Relaxed structures: Fm-3m RbF(100) on Cmc21 K2S3(100)

9 cells of RbF(100) on 2 of K2S3(100), with [02-1] along [01-1]; the film is strained by +4.9% and −1.6% in the plane and −0.4% along its normal. The learned potential PET-MAD placed the film on the substrate, for up to three pairs of terminations. DFT then relaxed up to 6 Å on each side of the interface, with the rest of the substrate held and the rest of the film rigid, and the same atoms of each slab alone.

The interface (63 F, 40 K, 63 Rb and 60 S atoms), relaxed in r2SCAN+rVV10:
226
Lattice="7.3464 9.8714 0 -7.3464 9.8714 0 0 0 50.4" pbc="T T F"
S -0.935 2.922 6.538
S -4.61 6.957 6.536
S 2.736 6.957 6.536
S -0.935 12.794 6.538
K 1.833 4.072 7.886
K -1.839 5.798 7.887
K 1.833 13.943 7.886
K -1.838 15.67 7.887
S 1.448 7.155 8.134
S -2.218 12.582 8.14
S 5.129 12.582 8.14
S 1.448 17.026 8.134
K 0.076 0.631 8.376
K -3.606 9.236 8.389
K 3.741 9.236 8.389
K 0.076 10.503 8.376
S -1.17 3.322 9.85
S -4.855 6.549 9.85
S 2.492 6.549 9.85
S -1.17 13.194 9.85
S -1.157 8.175 10.103
S -4.828 11.572 10.107
S 2.518 11.572 10.107
S -1.157 18.047 10.103
S 1.316 2.064 11.785
K 0.023 5.631 11.778
S -2.354 7.804 11.784
S 4.992 7.804 11.784
K -5.702 8.848 11.822
K 1.644 8.848 11.822
K -2.025 10.895 11.818
K 5.321 10.895 11.818
S 1.316 11.936 11.785
K -3.654 14.11 11.776
K 3.693 14.11 11.776
K 0.023 15.503 11.778
S -1.186 8.29 13.453
S 6.161 8.29 13.453
S -4.859 11.453 13.453
S 2.488 11.453 13.453
S -1.186 3.354 13.762
S 2.488 6.518 13.762
S -1.186 13.225 13.762
S 2.488 16.389 13.762
K -0.01 0.734 15.426
K 1.631 3.902 15.426
K -2.042 5.969 15.426
S 1.31 6.968 15.426
K -3.683 9.138 15.426
K 3.663 9.138 15.426
K -0.01 10.605 15.426
S -2.363 12.775 15.426
S 4.983 12.775 15.426
K 1.631 13.774 15.426
K -2.042 15.841 15.426
S 1.31 16.84 15.426
S -1.186 3.354 17.089
S 2.488 6.518 17.089
S -1.186 13.225 17.089
S 2.488 16.389 17.089
S -1.186 8.29 17.398
S 6.161 8.29 17.398
S -4.859 11.453 17.398
S 2.488 11.453 17.398
K -5.704 8.847 19.029
K 1.622 8.84 19.035
K 5.308 10.896 19.026
S 1.31 2.047 19.071
K -0.001 5.644 19.093
S -2.375 7.823 19.064
S 4.969 7.821 19.057
K -2.034 10.902 19.06
S 1.298 11.915 19.062
K -3.656 14.095 19.097
K 3.672 14.084 19.066
K -0.002 15.52 19.059
S -1.169 8.201 20.746
S -4.803 11.543 20.733
S 2.517 11.528 20.73
S -1.148 18.06 20.72
S -4.842 6.513 20.918
S -1.195 3.343 20.966
S 2.503 6.53 20.961
S -1.112 13.211 21.009
K 0.086 0.665 22.452
K 3.773 9.23 22.454
K 0.067 10.512 22.515
K -3.63 9.158 22.596
S 1.398 16.972 22.6
S 1.523 7.148 22.714
S -2.246 12.569 22.669
S 5.166 12.605 22.72
K 1.725 13.878 22.882
K 1.901 4.077 23
K -1.841 5.813 22.982
K -1.797 15.658 22.955
S -4.75 6.692 24.227
S 2.887 6.879 24.248
S -0.829 3.029 24.252
S -1.079 12.77 24.373
F 1.081 4.067 27.116
F 4.412 6.266 27.132
F -1.449 7.4 27.054
Rb -1.02 10.175 27.144
F -3.886 10.684 27.1
Rb -3.384 13.428 27.107
Rb -0.076 15.613 27.115
Rb 0.561 1.365 27.17
Rb -1.829 4.597 27.18
Rb 1.377 6.831 27.188
Rb -4.293 7.953 27.237
Rb 4.65 8.992 27.169
F 1.791 9.601 27.153
Rb 2.302 12.314 27.227
F -0.455 12.875 27.236
F 2.752 15.038 27.246
F 0.155 18.386 27.154
F 5.056 11.71 27.297
F 0.639 1.347 29.913
Rb 1.063 4.083 29.921
F -1.785 4.642 29.919
Rb 4.326 6.267 29.914
F 1.441 6.828 29.921
Rb -1.418 7.38 29.912
F -4.268 7.936 29.945
F 4.686 9.008 29.912
Rb 1.844 9.574 29.933
F -1.025 10.119 29.889
Rb -3.869 10.685 29.916
F 2.265 12.31 29.945
F -3.438 13.409 29.886
F -0.164 15.613 29.893
Rb 0.196 18.352 29.928
Rb 5.125 11.758 29.983
Rb -0.584 12.873 29.957
Rb 2.681 15.054 29.968
Rb 0.629 1.343 32.712
F 1.038 4.085 32.712
Rb -1.819 4.634 32.712
F 4.303 6.279 32.712
Rb 1.446 6.827 32.712
F -1.411 7.376 32.712
Rb -4.268 7.924 32.712
Rb 4.711 9.021 32.712
F 1.854 9.569 32.712
Rb -1.003 10.118 32.712
F -3.86 10.666 32.712
F 5.119 11.763 32.712
Rb 2.262 12.311 32.712
F -0.595 12.86 32.712
Rb -3.452 13.408 32.712
F 2.67 15.053 32.712
Rb -0.187 15.602 32.712
F 0.221 18.344 32.712
F 0.629 1.343 35.495
Rb 1.038 4.085 35.495
F -1.819 4.634 35.495
Rb 4.303 6.279 35.495
F 1.446 6.827 35.495
Rb -1.411 7.376 35.495
F -4.268 7.924 35.495
F 4.711 9.021 35.495
Rb 1.854 9.569 35.495
F -1.003 10.118 35.495
Rb -3.86 10.666 35.495
Rb 5.119 11.763 35.495
F 2.262 12.311 35.495
Rb -0.595 12.86 35.495
F -3.452 13.408 35.495
Rb 2.67 15.053 35.495
F -0.187 15.602 35.495
Rb 0.221 18.344 35.495
Rb 0.629 1.343 38.278
F 1.038 4.085 38.278
Rb -1.819 4.634 38.278
F 4.303 6.279 38.278
Rb 1.446 6.827 38.278
F -1.411 7.376 38.278
Rb -4.268 7.924 38.278
Rb 4.711 9.021 38.278
F 1.854 9.569 38.278
Rb -1.003 10.118 38.278
F -3.86 10.666 38.278
F 5.119 11.763 38.278
Rb 2.262 12.311 38.278
F -0.595 12.86 38.278
Rb -3.452 13.408 38.278
F 2.67 15.053 38.278
Rb -0.187 15.602 38.278
F 0.221 18.344 38.278
F 0.623 1.347 41.089
Rb 1.048 4.093 41.059
F -1.826 4.638 41.089
Rb 4.313 6.286 41.059
F 1.44 6.831 41.089
Rb -1.401 7.383 41.059
F -4.274 7.928 41.089
F 4.705 9.025 41.089
Rb 1.864 9.577 41.059
F -1.009 10.122 41.089
Rb -3.849 10.674 41.059
Rb 5.129 11.77 41.059
F 2.256 12.315 41.089
Rb -0.584 12.867 41.059
F -3.458 13.412 41.089
Rb 2.681 15.061 41.059
F -0.193 15.606 41.089
Rb 0.232 18.351 41.059
Rb 0.629 1.342 43.847
F 1.036 4.083 43.797
Rb -1.82 4.633 43.847
F 4.301 6.276 43.797
Rb 1.445 6.826 43.847
F -1.413 7.373 43.797
Rb -4.269 7.923 43.847
Rb 4.71 9.02 43.847
F 1.852 9.567 43.797
Rb -1.003 10.117 43.847
F -3.862 10.664 43.797
F 5.117 11.761 43.797
Rb 2.262 12.31 43.847
F -0.597 12.857 43.797
Rb -3.452 13.407 43.847
F 2.668 15.051 43.797
Rb -0.187 15.601 43.847
F 0.22 18.342 43.797

The strained slab of Fm-3m RbF(100) alone (63 F and 63 Rb atoms), relaxed in r2SCAN+rVV10:
126
Lattice="7.3464 9.8714 0 -7.3464 9.8714 0 0 0 30.24" pbc="T T F"
Rb 0.627 1.337 6.766
F 1.034 4.079 6.818
Rb -1.822 4.627 6.766
F 4.299 6.273 6.818
Rb 1.443 6.821 6.766
F -1.415 7.369 6.818
Rb -4.271 7.918 6.766
Rb 4.708 9.015 6.766
F 1.85 9.563 6.818
Rb -1.006 10.112 6.766
F -3.864 10.66 6.818
F 5.115 11.757 6.818
Rb 2.259 12.305 6.766
F -0.599 12.854 6.818
Rb -3.455 13.402 6.766
F 2.666 15.047 6.818
Rb -0.19 15.596 6.766
F 0.218 18.338 6.818
F 0.625 1.338 9.53
F -1.824 4.628 9.53
F 1.441 6.822 9.53
F -4.273 7.918 9.53
F 4.706 9.015 9.53
F -1.008 10.112 9.53
F 2.257 12.306 9.53
F -3.457 13.403 9.53
F -0.192 15.596 9.53
Rb 1.035 4.079 9.56
Rb 4.301 6.273 9.56
Rb -1.413 7.37 9.56
Rb 1.852 9.563 9.56
Rb -3.862 10.66 9.56
Rb 5.117 11.757 9.56
Rb -0.597 12.854 9.56
Rb 2.668 15.047 9.56
Rb 0.219 18.338 9.56
Rb 0.628 1.337 12.339
F 1.036 4.079 12.339
Rb -1.821 4.627 12.339
F 4.301 6.273 12.339
Rb 1.444 6.821 12.339
F -1.413 7.369 12.339
Rb -4.27 7.918 12.339
Rb 4.709 9.015 12.339
F 1.852 9.563 12.339
Rb -1.004 10.111 12.339
F -3.861 10.66 12.339
F 5.118 11.757 12.339
Rb 2.261 12.305 12.339
F -0.596 12.854 12.339
Rb -3.453 13.402 12.339
F 2.669 15.047 12.339
Rb -0.188 15.595 12.339
F 0.22 18.338 12.339
F 0.628 1.337 15.122
Rb 1.036 4.079 15.122
F -1.821 4.627 15.122
Rb 4.301 6.273 15.122
F 1.444 6.821 15.122
Rb -1.413 7.369 15.122
F -4.27 7.918 15.122
F 4.709 9.015 15.122
Rb 1.852 9.563 15.122
F -1.004 10.111 15.122
Rb -3.861 10.66 15.122
Rb 5.118 11.757 15.122
F 2.261 12.305 15.122
Rb -0.596 12.854 15.122
F -3.453 13.402 15.122
Rb 2.669 15.047 15.122
F -0.188 15.595 15.122
Rb 0.22 18.338 15.122
Rb 0.628 1.337 17.905
F 1.036 4.079 17.905
Rb -1.821 4.627 17.905
F 4.301 6.273 17.905
Rb 1.444 6.821 17.905
F -1.413 7.369 17.905
Rb -4.27 7.918 17.905
Rb 4.709 9.015 17.905
F 1.852 9.563 17.905
Rb -1.004 10.111 17.905
F -3.861 10.66 17.905
F 5.118 11.757 17.905
Rb 2.261 12.305 17.905
F -0.596 12.854 17.905
Rb -3.453 13.402 17.905
F 2.669 15.047 17.905
Rb -0.188 15.595 17.905
F 0.22 18.338 17.905
F 0.622 1.341 20.716
Rb 1.047 4.086 20.686
F -1.827 4.631 20.716
Rb 4.312 6.28 20.686
F 1.438 6.825 20.716
Rb -1.402 7.377 20.686
F -4.276 7.922 20.716
F 4.703 9.018 20.716
Rb 1.863 9.57 20.686
F -1.011 10.115 20.716
Rb -3.851 10.667 20.686
Rb 5.128 11.764 20.686
F 2.254 12.309 20.716
Rb -0.586 12.861 20.686
F -3.46 13.406 20.716
Rb 2.679 15.055 20.686
F -0.195 15.599 20.716
Rb 0.23 18.345 20.686
F 1.034 4.077 23.424
F 4.3 6.27 23.424
F -1.414 7.367 23.424
F 1.851 9.561 23.424
F -3.863 10.658 23.424
F 5.116 11.754 23.424
F -0.598 12.851 23.424
F 2.667 15.045 23.424
F 0.218 18.335 23.424
Rb 0.627 1.336 23.474
Rb -1.821 4.627 23.474
Rb 1.444 6.82 23.474
Rb -4.27 7.917 23.474
Rb 4.709 9.014 23.474
Rb -1.005 10.111 23.474
Rb 2.26 12.304 23.474
Rb -3.454 13.401 23.474
Rb -0.189 15.595 23.474
